Relaxed surfaces of WRh3 (P63/mmc)

Miller indices refer to the conventional cell with roughly a = 5.5 Å, c = 4.3 Å. A slab's termination, or an adsorbate's site, needn't be the most stable one. Unless it was free, the lattice is the bulk crystal's, which may come from another functional.

A (0001) slab (12 Rh and 4 W atoms), relaxed in RPBE:
16
Lattice="5.5342 0 0 -2.7671 4.7927 0 0 0 21.3302" pbc="T T F"
Rh 1.427 0.824 7.376
Rh 4.107 0.824 7.376
Rh 2.767 3.145 7.376
W 0 3.195 7.529
W 2.767 1.598 9.485
Rh 0 1.588 9.56
Rh -1.391 3.999 9.56
Rh 1.391 3.999 9.56
Rh 1.376 0.794 11.77
Rh 4.159 0.794 11.77
W 0 3.195 11.845
Rh 2.767 3.204 11.77
W 2.767 1.598 13.801
Rh 0 1.648 13.954
Rh -1.34 3.969 13.954
Rh 1.34 3.969 13.954

A (0001) slab with O added as an adsorbate (1 O, 12 Rh and 4 W atoms), relaxed in RPBE with the first 8 atoms held:
17
Lattice="5.5342 0 0 -2.7671 4.7927 0 0 0 21.3302" pbc="T T F"
Rh 1.427 0.824 6.126
Rh 4.107 0.824 6.126
Rh 2.767 3.145 6.126
W 0 3.195 6.279
W 2.767 1.598 8.235
Rh 0 1.588 8.31
Rh -1.391 3.999 8.31
Rh 1.391 3.999 8.31
Rh 1.377 0.794 10.494
Rh 4.157 0.794 10.494
W 0 3.19 10.54
Rh 2.767 3.203 10.495
Rh 0 1.627 12.64
Rh -1.354 3.968 12.639
Rh 1.354 3.968 12.639
W 2.767 1.592 12.881
O 2.767 1.571 14.605
